Relaxed structures from a DFT study of N on O's site in amorphous In-Ga-Zn oxide (In:Ga:Zn = 2:1:1)

They can include metastable forms and reference structures, such as a clean host or a free molecule. Learned potentials proposed many of the starting structures, and made any amorphous part.

A periodic cell (Ga18In36NO98Zn18, charge +1), relaxed in r2SCAN:
171
Lattice="12.9428 0 0 0 12.9428 0 0 0 12.9428" pbc="T T T"
O 8.731 11.646 0.034
O 1.885 2.603 0.141
O 9.215 4.012 0.153
O 6.958 8.892 0.18
O 2.465 12.489 0.42
In 12.365 9.286 0.547
O 10.134 1.003 0.609
O 9.958 8.689 0.698
Zn 5.47 10.101 0.74
In 3.654 1.306 0.797
In 1.59 6.272 0.913
Zn 6.958 7.137 0.862
Zn 8.472 9.935 0.913
O 12.333 3.044 0.96
In 5.011 4.866 1.011
O 3.654 9.486 1.257
O 11.167 11.265 1.296
O 6.029 11.799 1.402
Zn 2.616 11.161 1.784
Ga 1.024 2.918 1.934
Ga 8.743 4.567 1.884
Zn 9.379 12.38 1.908
In 7.09 2.057 2.017
O 12.369 7.767 2.03
O 0.801 10.336 2.041
O 10.719 5.227 2.122
O 5.391 6.753 2.054
In 10.859 2.098 2.17
O 6.743 4.197 2.186
O 8.275 6.399 2.202
N 1.862 4.606 2.261
In 10.275 7.303 2.271
O 5.069 1.788 2.372
O 3.351 4.455 2.362
Ga 12.349 11.553 2.646
O 2.4 1.887 2.686
O 9.027 2.947 2.785
O 8.405 10.636 2.802
O 7.814 0.312 2.918
O 2.238 7.121 2.928
In 4.122 8.191 2.999
Ga 6.736 11.597 3.075
O 0.306 0.08 3.186
In 0.881 8.702 3.286
O 10.563 0.375 3.405
O 5.465 9.817 3.421
O 3.095 12.067 3.422
O 12.425 2.783 3.519
Zn 11.839 4.594 3.534
In 6.524 5.861 3.642
Ga 2.006 0.506 3.828
In 4.136 3.033 3.77
Ga 1.785 5.53 3.927
O 11.659 10.532 4.001
O 10.003 7.876 4.279
In 9.582 10.127 4.484
O 2.786 9.253 4.596
In 8.867 0.925 4.65
O 0.063 5.603 4.658
O 5.083 7.169 4.681
In 12.139 0.983 4.835
In 4.148 10.962 4.843
O 6.052 12.077 4.759
O 5.468 4.419 4.915
Zn 6.177 8.757 4.939
O 2.771 4.412 5.001
O 7.275 2.233 5.224
O 7.911 5.572 5.233
O 0.204 8.585 5.161
O 1.296 1.359 5.392
O 4.079 1.783 5.429
Zn 5.814 0.942 5.477
Zn 11.424 7.757 5.513
O 7.918 9.217 5.499
O 8.844 11.922 5.632
Zn 8.63 7.355 5.691
O 10.43 1.732 5.795
Ga 7.057 3.961 5.85
Ga 12.504 10.381 5.756
In 4.168 5.781 6.142
O 12.598 12.206 6.113
O 2.101 6.725 6.234
Ga 2.071 8.633 6.239
O 10.839 9.759 6.358
O 5.363 9.909 6.359
O 3.07 11.935 6.366
In 2.484 2.807 6.462
Ga 0.49 5.733 6.501
In 7.146 10.999 6.696
Zn 1.367 12.753 6.728
O 11.995 6.76 7.049
Zn 10.188 11.449 7.065
O 0.825 9.784 7.153
O 5.939 12.874 7.361
O 0.868 4.214 7.489
O 5.327 6.926 7.493
Ga 9.999 1.652 7.572
O 3.658 4.226 7.603
O 8.825 7.562 7.632
O 6.839 4.322 7.671
Ga 4.071 12.75 7.669
Ga 5.002 8.762 7.821
O 3.181 8.876 7.782
O 2.68 1.163 7.922
O 8.191 1.779 8.01
Zn 12.611 8.367 8.018
O 8.676 10.748 8.23
O 10.44 12.93 8.185
O 10.45 3.259 8.279
In 7.209 6.403 8.31
Zn 5.202 3.625 8.614
Ga 6.836 0.839 8.797
Zn 8.543 3.602 8.846
Zn 2.25 4.834 8.83
Zn 10.563 6.476 8.819
Ga 9.125 9.04 8.782
O 6.43 9.246 8.817
O 12.939 1.638 8.902
O 10.927 8.559 9.034
In 2.106 10.273 8.971
O 3.886 11.519 8.981
In 12.228 3.684 9.211
O 8.941 5.487 9.322
O 5.428 1.853 9.37
O 0.396 11.488 9.353
Ga 1.753 1.48 9.497
O 12.206 5.732 9.589
O 0.825 8.566 9.64
In 11.875 0.033 9.692
Zn 9.061 12.138 9.788
O 7.299 12.758 10.245
O 1.542 3.195 10.275
O 6.654 6.749 10.272
In 12.218 9.886 10.338
O 4.696 4.235 10.436
O 2.412 5.893 10.353
O 10.657 11.221 10.53
O 8.694 8.813 10.633
O 7.785 3.319 10.715
O 2.336 0.393 10.799
O 10.065 0.732 10.782
In 0.51 6.844 10.882
In 6.521 9.007 10.887
In 4.138 12.089 10.937
In 4.715 6.246 11.003
O 11.384 3.338 11.24
O 4.505 8.263 11.15
O 2.529 10.677 11.161
In 8.054 5.365 11.309
In 5.883 2.492 11.385
In 2.857 4.024 11.712
O 11.755 8.271 11.679
O 5.647 10.809 11.739
O 12.71 0.348 11.756
Ga 9.923 8.099 11.824
In 9.249 2.203 11.947
Ga 1.31 12.106 11.893
In 0.102 2.354 12.022
O 4.978 0.617 12.11
O 9.753 6.312 12.085
O 0 10.768 12.167
In 2.99 9.008 12.251
In 10.8 12.263 12.395
In 6.882 12.492 12.443
O 0.212 5.446 12.493
O 6.396 5.688 12.593
O 1.298 8.002 12.732
In 11.185 4.853 12.777
O 3.426 5.788 12.812
O 7.342 1.649 12.886
O 4.509 3.136 12.861

A periodic cell (Ga18In36NO98Zn18, charge +1), relaxed in HSE06:
171
Lattice="12.9428 0 0 0 12.9428 0 0 0 12.9428" pbc="T T T"
O 9.237 4.052 0.122
O 8.724 11.683 0.088
O 6.943 8.918 0.164
O 2.518 12.497 0.405
In 12.346 9.331 0.59
O 10.169 1.049 0.65
O 9.889 8.671 0.724
Zn 5.451 10.112 0.716
In 3.752 1.265 0.763
In 1.67 6.257 0.866
Zn 6.951 7.166 0.857
Zn 8.44 9.953 0.943
In 5.053 4.858 0.959
O 12.436 2.942 1.093
O 3.632 9.489 1.228
O 11.186 11.238 1.283
O 6.013 11.816 1.37
Ga 1.221 2.952 1.731
Zn 2.578 11.157 1.772
Ga 8.756 4.596 1.851
In 7.12 2.082 2.019
O 5.385 6.751 2.028
Zn 9.345 12.394 1.953
O 6.737 4.218 2.148
O 10.727 5.27 2.083
O 12.325 7.843 2.061
O 0.768 10.361 2.11
N 1.976 4.61 2.21
O 8.271 6.409 2.199
O 5.097 1.809 2.344
In 10.856 2.079 2.265
O 3.424 4.451 2.341
In 10.264 7.33 2.302
O 2.43 1.874 2.608
O 9 2.979 2.728
Ga 12.293 11.56 2.695
O 8.363 10.653 2.838
O 7.784 0.335 2.944
O 2.232 7.121 2.889
In 4.118 8.181 2.971
Ga 6.695 11.638 3.055
O 0.206 0.142 3.166
In 0.89 8.691 3.286
O 10.484 0.322 3.449
O 5.424 9.812 3.377
O 2.993 12.07 3.42
Zn 11.766 4.621 3.574
In 6.516 5.854 3.613
Ga 1.92 0.534 3.753
O 12.082 2.809 3.786
In 4.172 3.029 3.757
Ga 1.792 5.518 3.877
O 11.571 10.578 4.053
O 9.992 7.885 4.305
In 9.514 10.129 4.535
O 0.091 5.629 4.606
O 5.09 7.162 4.646
O 2.782 9.24 4.58
In 8.808 0.825 4.728
O 5.933 12.118 4.669
In 4.117 10.976 4.791
In 12.082 0.988 4.888
O 5.479 4.42 4.887
Zn 6.153 8.797 4.892
O 2.784 4.428 4.96
O 0.194 8.639 5.149
O 7.271 2.212 5.248
O 7.901 5.561 5.207
O 1.29 1.393 5.336
O 4.09 1.83 5.429
Zn 5.796 0.923 5.473
Zn 11.423 7.809 5.542
O 7.884 9.176 5.539
Zn 8.617 7.333 5.697
O 8.725 11.851 5.727
Ga 7.059 3.953 5.824
Ga 12.478 10.401 5.778
O 10.353 1.575 5.888
In 4.17 5.793 6.106
O 12.626 12.22 6.109
O 2.109 6.74 6.215
Ga 2.054 8.645 6.224
O 5.323 9.906 6.319
O 3.081 11.927 6.338
In 2.484 2.829 6.426
O 10.831 9.764 6.402
Ga 0.506 5.735 6.453
Zn 1.408 12.789 6.65
In 7.11 10.837 6.917
O 12.027 6.759 7.038
Zn 10.138 11.445 7.101
O 0.81 9.774 7.165
O 0.875 4.211 7.431
O 5.94 12.832 7.377
O 5.341 6.938 7.461
O 3.675 4.243 7.557
O 6.851 4.318 7.645
O 8.802 7.565 7.648
Ga 4.066 12.736 7.64
Ga 9.993 1.606 7.659
Ga 4.962 8.754 7.776
O 3.152 8.873 7.778
O 2.668 1.16 7.881
Zn 12.633 8.345 8.048
O 8.193 1.763 8.062
O 10.479 3.214 8.336
In 7.212 6.37 8.277
O 8.717 10.693 8.32
O 10.444 12.885 8.272
Zn 5.203 3.624 8.583
Ga 6.828 0.815 8.8
Zn 2.255 4.816 8.8
Ga 9.193 8.989 8.82
O 6.343 9.396 8.763
Zn 8.553 3.585 8.856
Zn 10.596 6.431 8.87
O 12.937 1.625 9.008
In 2.092 10.27 8.968
O 3.846 11.534 8.961
O 10.961 8.498 9.092
In 12.264 3.659 9.233
O 8.938 5.473 9.3
O 5.445 1.861 9.366
O 0.381 11.445 9.393
Ga 1.786 1.483 9.481
O 12.248 5.696 9.61
O 0.83 8.552 9.675
In 11.899 12.938 9.748
Zn 9.098 12.129 9.844
O 1.669 3.232 10.131
O 6.657 6.799 10.214
O 7.326 12.753 10.248
O 2.437 5.901 10.328
O 4.76 4.268 10.41
In 12.25 9.87 10.407
O 8.683 8.815 10.646
O 10.691 11.211 10.626
O 7.805 3.333 10.737
O 2.342 0.378 10.777
O 10.092 0.747 10.846
In 6.515 9.039 10.841
In 0.55 6.823 10.892
In 4.154 12.085 10.901
In 4.739 6.269 10.978
O 2.575 10.675 11.136
O 4.525 8.272 11.156
O 11.441 3.359 11.292
In 8.055 5.391 11.274
In 5.917 2.496 11.362
In 2.919 4.012 11.617
O 11.745 8.298 11.748
O 5.665 10.826 11.704
O 12.721 0.298 11.806
Ga 9.913 8.124 11.854
Ga 1.353 12.094 11.892
In 9.245 2.215 11.992
O 9.77 6.324 11.997
O 5.008 0.612 12.057
In 0.038 2.29 12.092
In 2.986 9.014 12.224
O 0.128 10.708 12.198
In 10.775 12.298 12.449
In 6.888 12.495 12.432
O 0.208 5.46 12.531
O 6.419 5.727 12.552
O 1.338 7.964 12.71
O 4.535 3.121 12.819
In 11.179 4.917 12.762
O 3.468 5.746 12.764
O 7.348 1.648 12.89
O 1.92 2.604 12.93

A periodic cell (Ga18In36NO98Zn18, net moment 1 μB), relaxed in r2SCAN:
171
Lattice="12.9428 0 0 0 12.9428 0 0 0 12.9428" pbc="T T T"
O 3.281 5.78 0.018
O 8.734 11.608 0.018
O 9.155 3.994 0.139
O 6.999 8.88 0.148
O 1.82 2.664 0.197
O 2.416 12.527 0.446
In 12.348 9.306 0.537
O 10.048 0.962 0.614
O 9.995 8.689 0.705
Zn 5.49 10.078 0.698
In 3.612 1.338 0.81
O 12.219 2.944 0.878
In 1.302 6.338 0.94
Zn 7.035 7.13 0.863
Zn 8.488 9.918 0.931
In 4.988 4.922 1.057
O 3.668 9.528 1.247
O 11.2 11.259 1.282
O 6.073 11.749 1.395
Zn 2.614 11.181 1.793
Ga 0.891 2.909 1.943
Ga 8.742 4.552 1.897
Zn 9.383 12.337 1.921
In 7.109 2.037 1.984
O 10.736 5.191 2.039
O 12.44 7.721 1.975
O 0.825 10.297 2.049
O 5.505 6.855 2.054
In 10.808 2.066 2.16
O 6.761 4.183 2.205
O 8.308 6.381 2.204
In 10.296 7.257 2.243
O 5.102 1.67 2.355
N 0.977 4.761 2.351
Ga 12.383 11.533 2.644
O 2.402 2.022 2.707
O 9.002 2.916 2.784
O 3.902 4.669 2.794
O 2.34 7.104 2.816
O 8.431 10.614 2.82
O 7.811 0.292 2.913
In 4.169 8.212 2.962
O 0.332 0.084 3.142
Ga 6.746 11.571 3.086
Zn 12.126 4.664 3.32
In 0.949 8.644 3.293
O 10.557 0.336 3.401
O 5.482 9.836 3.449
O 3.103 12.112 3.421
O 12.377 2.72 3.472
Ga 2.325 5.298 3.51
In 6.44 5.804 3.672
Ga 2.015 0.571 3.789
In 4.346 2.945 3.797
O 11.67 10.503 3.97
O 10.088 7.828 4.269
In 9.62 10.072 4.506
In 8.857 0.924 4.634
O 2.796 9.244 4.597
O 12.755 5.743 4.714
O 5.043 7.16 4.689
In 12.136 0.971 4.808
In 4.151 10.972 4.839
O 6.056 12.083 4.769
Zn 6.176 8.718 4.956
O 5.456 4.405 5.074
O 2.561 4.538 5.146
O 7.273 2.248 5.245
O 7.894 5.573 5.235
O 0.213 8.579 5.152
Zn 11.637 7.33 5.259
O 1.301 1.363 5.377
Zn 5.853 0.927 5.547
O 4.093 1.764 5.454
O 7.931 9.17 5.48
O 8.82 11.932 5.62
Zn 8.707 7.328 5.671
Ga 12.468 10.338 5.737
O 10.421 1.706 5.785
Ga 7.076 3.975 5.917
O 12.604 12.191 6.059
In 4.114 5.811 6.192
Ga 2.075 8.657 6.265
Ga 0.622 5.661 6.399
O 10.796 9.842 6.368
O 5.385 9.909 6.357
O 3.091 11.935 6.376
In 2.484 2.813 6.458
O 2.128 6.791 6.471
In 7.163 10.997 6.667
Zn 1.373 12.718 6.664
Zn 10.186 11.51 7.048
O 12.075 6.698 7.056
O 0.819 9.812 7.139
O 5.934 12.885 7.385
O 0.885 4.179 7.511
O 5.331 6.945 7.507
Ga 9.975 1.674 7.556
O 3.664 4.215 7.633
O 8.858 7.551 7.624
O 6.862 4.34 7.736
Ga 4.063 12.771 7.686
Ga 5.011 8.779 7.827
O 3.205 8.962 7.791
O 2.677 1.175 7.925
Zn 12.616 8.343 7.938
O 8.174 1.792 8.02
O 10.431 0.021 8.189
O 10.428 3.288 8.241
O 8.664 10.761 8.225
In 7.218 6.439 8.329
Zn 5.204 3.645 8.651
Zn 10.571 6.483 8.725
Ga 9.161 9.056 8.75
Ga 6.828 0.855 8.823
Zn 2.253 4.847 8.841
O 6.445 9.223 8.827
O 12.932 1.657 8.926
Zn 8.543 3.627 8.863
O 10.955 8.582 8.992
In 2.096 10.301 8.979
O 3.878 11.55 9.003
In 12.213 3.706 9.167
O 8.95 5.513 9.346
O 5.415 1.863 9.398
O 0.397 11.51 9.358
Ga 1.753 1.496 9.499
O 12.169 5.739 9.587
O 0.821 8.58 9.604
In 11.866 0.044 9.691
Zn 9.05 12.13 9.78
O 1.54 3.199 10.312
O 6.641 6.744 10.291
In 12.21 9.884 10.304
O 7.295 12.759 10.256
O 2.425 5.91 10.37
O 4.67 4.237 10.485
O 10.655 11.226 10.513
O 8.713 8.808 10.604
O 7.751 3.322 10.713
O 2.324 0.412 10.814
O 10.048 0.725 10.779
In 0.498 6.863 10.831
In 6.539 8.994 10.889
In 4.131 12.102 10.957
In 4.706 6.241 11.053
O 11.338 3.331 11.185
O 4.519 8.252 11.226
O 2.532 10.688 11.184
In 8.037 5.358 11.321
In 5.838 2.513 11.421
O 11.738 8.279 11.656
O 5.655 10.811 11.722
O 12.691 0.354 11.752
In 2.794 4.082 11.774
Ga 9.917 8.093 11.815
In 9.227 2.196 11.931
Ga 1.292 12.117 11.894
In 0.081 2.368 11.972
O 4.956 0.624 12.142
O 9.706 6.322 12.137
O 12.935 10.771 12.143
In 2.966 9.001 12.269
O 0.163 5.419 12.382
In 10.784 12.262 12.389
In 6.886 12.483 12.445
O 6.355 5.69 12.603
O 1.245 8.027 12.671
In 11.144 4.814 12.755
O 7.318 1.641 12.861
O 4.463 3.167 12.916

A periodic cell (Ga18In36NO98Zn18, net moment 1 μB), relaxed in HSE06:
171
Lattice="12.9428 0 0 0 12.9428 0 0 0 12.9428" pbc="T T T"
O 8.716 11.623 0.028
O 1.814 2.658 0.156
O 9.202 3.974 0.156
O 6.991 8.883 0.17
O 2.433 12.523 0.435
In 12.356 9.294 0.527
O 10.036 0.963 0.627
O 9.971 8.666 0.713
Zn 5.489 10.085 0.721
In 3.614 1.342 0.803
O 12.22 2.91 0.873
In 1.378 6.321 0.882
Zn 7.022 7.122 0.87
Zn 8.491 9.927 0.938
In 4.98 4.91 1.075
O 3.665 9.518 1.256
O 11.202 11.256 1.263
O 6.075 11.761 1.407
Zn 2.616 11.184 1.793
Ga 0.873 2.874 1.913
Ga 8.748 4.554 1.89
Zn 9.37 12.357 1.929
In 7.084 2.051 2.002
O 12.428 7.752 1.981
O 0.822 10.303 2.049
O 10.768 5.197 2.059
O 5.499 6.838 2.071
In 10.79 2.08 2.156
O 6.756 4.189 2.204
O 8.323 6.371 2.199
In 10.307 7.254 2.245
N 1.081 4.729 2.26
O 5.074 1.723 2.362
Ga 12.375 11.524 2.629
O 2.371 1.997 2.665
O 3.789 4.676 2.745
O 8.996 2.932 2.784
O 2.331 7.113 2.811
O 8.438 10.64 2.832
O 7.798 0.323 2.933
In 4.174 8.199 2.979
O 0.31 0.081 3.133
Ga 6.757 11.592 3.091
In 0.963 8.648 3.264
O 10.541 0.371 3.404
Zn 12.059 4.629 3.415
O 3.084 12.107 3.43
O 12.371 2.725 3.464
O 5.472 9.833 3.45
Ga 2.241 5.352 3.581
In 6.467 5.812 3.671
Ga 1.996 0.568 3.768
In 4.286 3.001 3.791
O 11.645 10.534 3.971
O 10.114 7.814 4.267
In 9.627 10.072 4.511
In 8.86 0.931 4.649
O 12.94 5.746 4.647
O 2.822 9.239 4.596
O 5.068 7.157 4.688
In 12.132 0.96 4.798
In 4.157 10.969 4.827
O 6.052 12.084 4.769
O 5.474 4.418 5.04
Zn 6.178 8.734 4.958
O 2.639 4.498 5.127
O 0.236 8.622 5.115
O 7.907 5.574 5.225
Zn 11.714 7.324 5.19
O 7.292 2.245 5.276
O 1.304 1.378 5.352
O 4.094 1.802 5.435
Zn 5.836 0.944 5.536
O 7.946 9.175 5.459
O 8.815 11.94 5.624
Zn 8.733 7.335 5.681
Ga 12.473 10.353 5.725
O 10.433 1.681 5.801
Ga 7.081 3.983 5.903
O 12.638 12.197 6.033
In 4.136 5.806 6.187
Ga 2.085 8.66 6.258
Ga 0.617 5.69 6.42
O 2.151 6.789 6.424
O 5.406 9.918 6.373
O 10.811 9.861 6.364
O 3.117 11.941 6.356
In 2.49 2.815 6.457
In 7.169 11.011 6.642
Zn 1.403 12.736 6.628
O 12.078 6.718 7.011
O 0.82 9.799 7.13
Zn 10.162 11.501 7.067
O 5.926 12.896 7.392
O 0.891 4.184 7.49
O 5.335 6.95 7.495
Ga 9.984 1.662 7.571
O 3.673 4.216 7.626
O 8.809 7.56 7.637
O 6.864 4.345 7.721
Ga 4.064 12.754 7.688
Ga 5.01 8.781 7.832
O 3.204 8.971 7.792
O 2.67 1.168 7.913
Zn 12.567 8.365 7.922
O 8.19 1.779 8.052
O 10.442 0.012 8.209
O 10.437 3.278 8.242
O 8.636 10.754 8.225
In 7.2 6.433 8.339
Zn 5.209 3.651 8.655
Ga 6.826 0.853 8.831
Zn 10.564 6.487 8.752
Ga 9.116 9.049 8.772
Zn 8.546 3.623 8.87
Zn 2.257 4.813 8.852
O 6.416 9.199 8.873
O 12.924 1.657 8.978
O 10.917 8.584 9.002
In 2.071 10.283 8.984
O 3.841 11.558 9.012
In 12.207 3.705 9.17
O 8.934 5.511 9.344
O 5.434 1.877 9.413
O 0.373 11.482 9.365
Ga 1.758 1.485 9.493
O 12.181 5.732 9.559
O 0.786 8.575 9.599
In 11.87 0.03 9.713
Zn 9.055 12.141 9.791
O 1.591 3.191 10.282
O 6.623 6.72 10.296
In 12.191 9.876 10.318
O 7.301 12.769 10.268
O 2.416 5.9 10.373
O 4.676 4.241 10.491
O 10.656 11.235 10.539
O 8.69 8.797 10.627
O 7.756 3.326 10.743
O 2.307 0.388 10.803
O 10.056 0.74 10.806
In 0.496 6.851 10.809
In 6.52 8.989 10.919
In 4.117 12.093 10.963
In 4.704 6.231 11.08
O 11.386 3.343 11.183
O 2.538 10.673 11.181
In 8.022 5.363 11.311
O 4.526 8.231 11.281
In 5.84 2.51 11.427
O 11.72 8.283 11.664
O 5.642 10.816 11.734
O 12.686 0.334 11.769
In 2.819 4.055 11.754
Ga 9.904 8.08 11.83
Ga 1.29 12.103 11.897
In 9.2 2.183 11.958
In 0.08 2.344 11.96
O 4.947 0.621 12.131
O 9.697 6.302 12.12
O 0.016 10.742 12.143
In 2.97 9.012 12.279
O 0.134 5.468 12.386
In 10.763 12.273 12.401
In 6.87 12.483 12.45
O 6.358 5.675 12.617
In 11.152 4.814 12.743
O 1.265 8.022 12.665
O 7.299 1.641 12.883
O 4.468 3.16 12.911
O 3.312 5.757 12.926

A periodic cell (Ga18In36NO98Zn18, charge -1), relaxed in r2SCAN:
171
Lattice="12.9428 0 0 0 12.9428 0 0 0 12.9428" pbc="T T T"
O 8.722 11.624 0.041
O 9.145 4.005 0.139
O 1.839 2.638 0.153
O 6.981 8.896 0.158
O 2.427 12.516 0.444
O 10.053 0.978 0.632
In 12.343 9.293 0.56
O 9.959 8.683 0.714
Zn 5.473 10.086 0.706
In 3.619 1.339 0.819
O 12.228 2.954 0.864
In 1.359 6.258 0.905
Zn 7.043 7.144 0.872
Zn 8.475 9.928 0.943
In 5.013 4.922 1.05
O 3.657 9.531 1.247
O 11.194 11.25 1.29
O 6.053 11.76 1.404
Zn 2.594 11.174 1.802
Ga 0.926 2.976 1.901
Ga 8.76 4.564 1.907
Zn 9.376 12.355 1.94
In 7.109 2.053 1.992
O 10.709 5.196 2.031
O 12.384 7.748 2.013
O 5.509 6.874 2.053
O 0.82 10.278 2.079
In 10.829 2.09 2.174
O 6.778 4.193 2.205
O 8.294 6.393 2.225
N 0.979 4.784 2.315
In 10.28 7.26 2.268
O 5.102 1.688 2.373
O 2.408 2.026 2.683
Ga 12.377 11.518 2.653
O 9.002 2.914 2.788
O 3.952 4.703 2.796
O 2.351 7.111 2.826
O 8.413 10.625 2.831
O 7.793 0.301 2.925
In 4.16 8.209 2.966
O 0.327 0.065 3.144
Ga 6.731 11.582 3.094
Zn 12.196 4.701 3.301
In 0.934 8.598 3.304
O 10.544 0.338 3.404
O 3.099 12.119 3.42
O 12.379 2.706 3.476
Ga 2.314 5.269 3.468
O 5.464 9.84 3.455
In 6.428 5.806 3.673
Ga 2.004 0.583 3.764
In 4.326 2.97 3.814
O 11.64 10.517 3.986
O 10.05 7.863 4.285
In 9.601 10.084 4.521
In 8.858 0.935 4.637
O 2.783 9.242 4.622
O 5.038 7.164 4.695
In 12.135 0.991 4.795
O 12.661 5.737 4.81
In 4.131 10.968 4.843
O 6.04 12.084 4.777
Zn 6.159 8.724 4.964
O 5.468 4.411 5.086
O 2.632 4.494 5.095
O 0.192 8.591 5.168
O 7.279 2.252 5.261
O 7.888 5.589 5.25
Zn 11.601 7.331 5.27
O 1.31 1.37 5.363
Zn 5.849 0.934 5.541
O 4.099 1.773 5.471
O 7.906 9.195 5.496
O 8.803 11.942 5.634
Zn 8.689 7.347 5.687
Ga 12.457 10.353 5.737
O 10.418 1.697 5.799
Ga 7.08 3.984 5.923
O 12.6 12.207 6.055
In 4.088 5.811 6.179
Ga 2.044 8.643 6.277
In 2.467 2.829 6.45
O 5.363 9.911 6.366
O 10.792 9.858 6.391
O 3.088 11.94 6.38
Ga 0.509 5.704 6.458
O 2.083 6.77 6.484
Zn 1.374 12.725 6.637
In 7.141 11.002 6.678
O 11.999 6.774 7.126
O 0.811 9.835 7.148
Zn 10.164 11.516 7.062
O 5.927 12.887 7.39
O 0.858 4.196 7.516
O 5.309 6.942 7.508
Ga 9.97 1.67 7.565
O 3.647 4.221 7.633
O 8.817 7.585 7.637
O 6.856 4.338 7.745
Ga 4.054 12.786 7.687
Ga 4.988 8.777 7.832
O 3.181 8.951 7.804
O 2.664 1.186 7.92
O 8.17 1.788 8.03
Zn 12.562 8.419 7.95
O 10.423 0.019 8.208
O 10.42 3.284 8.248
O 8.641 10.776 8.244
In 7.202 6.439 8.327
Zn 5.188 3.646 8.646
Zn 10.577 6.493 8.719
Ga 6.821 0.855 8.826
Zn 2.227 4.871 8.823
Ga 9.131 9.069 8.776
O 6.412 9.242 8.838
O 12.916 1.655 8.941
Zn 8.539 3.632 8.865
O 10.921 8.616 9.038
In 2.082 10.305 8.985
O 3.862 11.562 9.003
In 12.2 3.707 9.184
O 8.943 5.524 9.334
O 5.406 1.862 9.395
O 0.382 11.509 9.388
Ga 1.743 1.497 9.495
O 12.156 5.728 9.604
O 0.803 8.591 9.62
In 11.855 0.043 9.712
Zn 9.041 12.135 9.8
O 1.54 3.201 10.295
O 6.626 6.75 10.287
In 12.201 9.889 10.343
O 7.282 12.766 10.266
O 2.426 5.916 10.358
O 4.681 4.236 10.482
O 10.644 11.231 10.549
O 8.685 8.821 10.628
O 7.753 3.324 10.713
O 2.312 0.407 10.808
O 10.036 0.726 10.794
In 0.487 6.858 10.826
In 6.517 8.999 10.899
In 4.123 12.104 10.961
In 4.693 6.247 11.057
O 11.316 3.319 11.193
O 4.5 8.263 11.225
O 2.53 10.684 11.184
In 8.039 5.364 11.317
In 5.846 2.513 11.419
O 11.729 8.282 11.682
O 5.647 10.822 11.729
O 12.684 0.348 11.768
In 2.814 4.06 11.751
Ga 9.904 8.099 11.828
In 9.235 2.211 11.944
Ga 1.29 12.116 11.901
In 0.078 2.371 11.965
O 4.951 0.629 12.14
O 9.711 6.322 12.119
O 0.012 10.757 12.174
O 0.162 5.399 12.343
In 2.942 8.997 12.277
In 10.774 12.274 12.415
In 6.876 12.491 12.457
O 6.375 5.705 12.604
O 1.243 7.993 12.699
In 11.15 4.821 12.77
O 7.319 1.646 12.867
O 4.481 3.163 12.918
O 3.34 5.776 12.905
